Relaxed structures: Fm-3m Al(111) on P3121 AlAsO4(0001)

12 cells of Al(111) on 4 of AlAsO4(0001), with [11-2] along [11-20]; the film is strained by +1.8% and +1.8% in the plane and −1.2% along its normal. The learned potential PET-MAD placed the film on the substrate, for up to three pairs of terminations. DFT then relaxed up to 6 Å on each side of the interface, with the rest of the substrate held and the rest of the film rigid, and the same atoms of each slab alone.

The interface (Al92As20O80), relaxed in r2SCAN+rVV10:
192
Lattice="9.917 0 0 -4.9585 8.5884 0 0 0 44.8" pbc="T T F"
O 3.494 8.471 6.833
O 1.293 5.022 7.113
O -2.058 8.518 7.106
O -1.445 3.901 7.23
Al 4.256 1.014 7.312
O 5.782 4.18 7.275
O 5.675 0.034 7.546
Al -2.66 5.194 7.615
As 7.442 0.261 8.012
As 0.023 4.566 7.978
O 3.868 2.511 8.19
O -3.512 6.684 8.32
As 4.735 3.927 8.603
As -2.834 8.201 8.628
O -1.172 5.628 8.804
O 7.306 1.677 8.876
O 1.161 0.906 9.016
O 3.72 5.197 8.967
O 0.611 3.686 9.336
O 2.937 7.861 9.401
O -1.623 8.152 9.774
O 5.757 3.74 9.885
Al 1.283 2.336 10.179
Al 3.776 6.564 10.174
Al 6.499 2.178 10.307
Al -1.051 6.541 10.305
O 2.931 2.506 10.839
O 0.546 6.844 10.846
O 5.448 6.797 10.828
O 7.91 2.769 11.061
O 5.39 1.583 11.573
O 0.441 1.688 11.582
O -2.026 5.998 11.649
O 2.933 5.977 11.609
As -1.114 1.929 12.169
As 3.845 1.929 12.169
As -3.593 6.223 12.169
As 1.366 6.223 12.169
O 3.237 0.441 12.662
O 8.195 0.441 12.662
O 0.758 4.735 12.662
O 5.716 4.735 12.662
O -1.241 2.978 13.483
O 3.717 2.978 13.483
O -3.72 7.272 13.483
O 1.238 7.272 13.483
Al 2.241 0 14.037
Al 7.199 0 14.037
Al -0.239 4.294 14.037
Al 4.72 4.294 14.037
O 1.238 1.317 14.59
O 6.197 1.317 14.59
O -1.241 5.611 14.59
O 3.717 5.611 14.59
O 0.758 3.853 15.412
O 5.716 3.853 15.412
O -1.722 8.147 15.412
O 3.237 8.147 15.412
As 1.366 2.365 15.905
As 6.324 2.365 15.905
As -1.114 6.66 15.905
As 3.845 6.66 15.905
O 2.958 2.583 16.397
O 7.917 2.583 16.397
O 0.479 6.877 16.397
O 5.437 6.877 16.397
O 0.521 1.73 17.218
O 5.48 1.73 17.218
O -1.958 6.025 17.218
O 3 6.025 17.218
Al -1.12 1.94 17.772
Al 3.838 1.94 17.772
Al -3.6 6.235 17.772
Al 1.359 6.235 17.772
O 3.199 0.414 18.326
O 8.158 0.414 18.326
O 0.72 4.708 18.326
O 5.679 4.708 18.326
O -1.236 3.024 19.147
O 3.722 3.024 19.147
O -3.716 7.318 19.147
O 1.243 7.318 19.147
As 4.751 4.249 19.647
As -0.252 4.289 19.632
As 2.272 8.543 19.647
As -2.731 8.583 19.632
O 6.235 1.186 20.186
O 1.274 1.262 20.181
O 3.756 5.481 20.186
O -1.205 5.556 20.181
O 5.818 3.832 20.874
O 0.695 3.871 20.949
O 3.339 8.127 20.874
O -1.784 8.165 20.949
Al 6.439 2.325 21.493
Al 1.5 2.429 21.473
Al 3.96 6.619 21.493
Al -0.979 6.723 21.473
O 3.142 2.829 21.897
O 0.663 7.123 21.897
O 8.135 2.305 21.965
O 5.656 6.599 21.965
O 0.682 1.808 23.004
O 5.545 1.99 22.956
O -1.797 6.102 23.004
O 3.066 6.284 22.957
As 3.935 2.294 23.301
As 1.456 6.588 23.301
As -1.03 2.046 23.446
As -3.509 6.34 23.446
O 3.19 0.819 23.656
O 0.71 5.113 23.656
O 8.521 0.684 24.325
O 6.042 4.978 24.325
O -1.29 3.442 24.368
O -3.769 7.737 24.369
Al 1.617 0.885 24.469
O 3.649 3.413 24.499
Al -0.863 5.179 24.469
O 1.17 7.707 24.499
Al 8.542 0.535 26.27
Al 3.609 3.391 26.345
Al 6.063 4.829 26.27
Al 1.13 7.685 26.345
Al 6.078 1.939 26.723
Al 1.073 2.001 26.711
Al -1.422 3.333 26.723
Al 3.599 6.233 26.723
Al -1.406 6.295 26.711
Al -3.901 7.628 26.723
Al 3.631 0.517 26.785
Al 1.151 4.811 26.785
Al 0.218 0.522 28.941
Al 5.197 3.402 28.91
Al -2.261 4.816 28.942
Al 2.718 7.697 28.91
Al 5.238 0.497 28.987
Al 7.683 1.92 28.976
Al 2.745 1.973 28.955
Al 0.224 3.391 29.011
Al 2.759 4.792 28.987
Al 5.204 6.215 28.976
Al 0.266 6.268 28.955
Al -2.255 7.685 29.011
Al 1.893 0.501 31.275
Al 6.852 0.501 31.275
Al -0.586 1.933 31.275
Al 4.373 1.933 31.275
Al 1.894 3.364 31.275
Al 6.852 3.364 31.275
Al -0.586 4.795 31.275
Al 4.373 4.795 31.275
Al -3.065 6.227 31.275
Al 1.893 6.227 31.275
Al -0.586 7.658 31.275
Al 4.373 7.658 31.275
Al 3.546 0.501 33.543
Al 8.505 0.501 33.543
Al 1.067 1.933 33.543
Al 6.026 1.933 33.543
Al -1.412 3.364 33.543
Al 3.546 3.364 33.543
Al 1.067 4.795 33.543
Al 6.026 4.795 33.543
Al -1.412 6.227 33.543
Al 3.546 6.227 33.543
Al -3.891 7.658 33.543
Al 1.067 7.658 33.543
Al 0.245 0.498 35.808
Al 5.204 0.498 35.808
Al 2.724 1.929 35.808
Al 7.683 1.929 35.808
Al 0.245 3.36 35.808
Al 5.204 3.36 35.808
Al -2.234 4.792 35.808
Al 2.724 4.792 35.808
Al 0.245 6.223 35.808
Al 5.204 6.223 35.808
Al -2.234 7.654 35.808
Al 2.724 7.654 35.808
Al 1.899 0.492 38.102
Al 6.858 0.492 38.102
Al -0.58 1.923 38.102
Al 4.379 1.923 38.102
Al 1.899 3.354 38.102
Al 6.858 3.354 38.102
Al -0.58 4.786 38.102
Al 4.379 4.786 38.102
Al -3.059 6.217 38.102
Al 1.899 6.217 38.102
Al -0.58 7.649 38.102
Al 4.378 7.649 38.102

The strained slab of Fm-3m Al(111) alone (Al72), relaxed in r2SCAN+rVV10:
72
Lattice="9.917 0 0 -4.9585 8.5884 0 0 0 25.6" pbc="T T F"
Al 3.616 0.564 7.058
Al 8.574 0.564 7.058
Al 1.136 1.996 7.058
Al 6.095 1.996 7.058
Al -1.343 3.427 7.058
Al 3.616 3.427 7.058
Al 1.136 4.858 7.058
Al 6.095 4.858 7.058
Al -1.343 6.29 7.058
Al 3.616 6.29 7.058
Al -3.822 7.721 7.058
Al 1.136 7.721 7.058
Al 0.296 0.542 9.37
Al 5.254 0.542 9.37
Al 2.775 1.973 9.37
Al 7.733 1.973 9.37
Al 0.296 3.405 9.37
Al 5.254 3.405 9.37
Al -2.184 4.836 9.37
Al 2.775 4.836 9.37
Al 0.295 6.267 9.37
Al 5.254 6.267 9.37
Al -2.184 7.699 9.37
Al 2.775 7.699 9.37
Al 1.947 0.538 11.666
Al 6.906 0.538 11.666
Al -0.532 1.97 11.666
Al 4.426 1.97 11.666
Al 1.947 3.401 11.666
Al 6.906 3.401 11.666
Al -0.532 4.832 11.666
Al 4.427 4.832 11.666
Al -3.011 6.264 11.666
Al 1.947 6.264 11.666
Al -0.532 7.695 11.666
Al 4.426 7.695 11.666
Al 3.6 0.538 13.934
Al 8.559 0.538 13.934
Al 1.121 1.97 13.934
Al 6.079 1.97 13.934
Al -1.358 3.401 13.934
Al 3.6 3.401 13.934
Al 1.121 4.832 13.934
Al 6.079 4.832 13.934
Al -1.358 6.264 13.934
Al 3.6 6.264 13.934
Al -3.838 7.695 13.934
Al 1.121 7.695 13.934
Al 0.299 0.535 16.199
Al 5.257 0.535 16.199
Al 2.778 1.966 16.199
Al 7.737 1.966 16.199
Al 0.299 3.398 16.199
Al 5.257 3.398 16.199
Al -2.18 4.829 16.199
Al 2.778 4.829 16.199
Al 0.299 6.26 16.199
Al 5.257 6.26 16.199
Al -2.18 7.692 16.199
Al 2.778 7.692 16.199
Al 1.953 0.529 18.493
Al 6.911 0.529 18.493
Al -0.526 1.96 18.493
Al 4.432 1.96 18.493
Al 1.953 3.392 18.493
Al 6.911 3.392 18.493
Al -0.526 4.823 18.493
Al 4.432 4.823 18.493
Al -3.006 6.254 18.493
Al 1.953 6.254 18.493
Al -0.526 7.686 18.493
Al 4.432 7.686 18.493
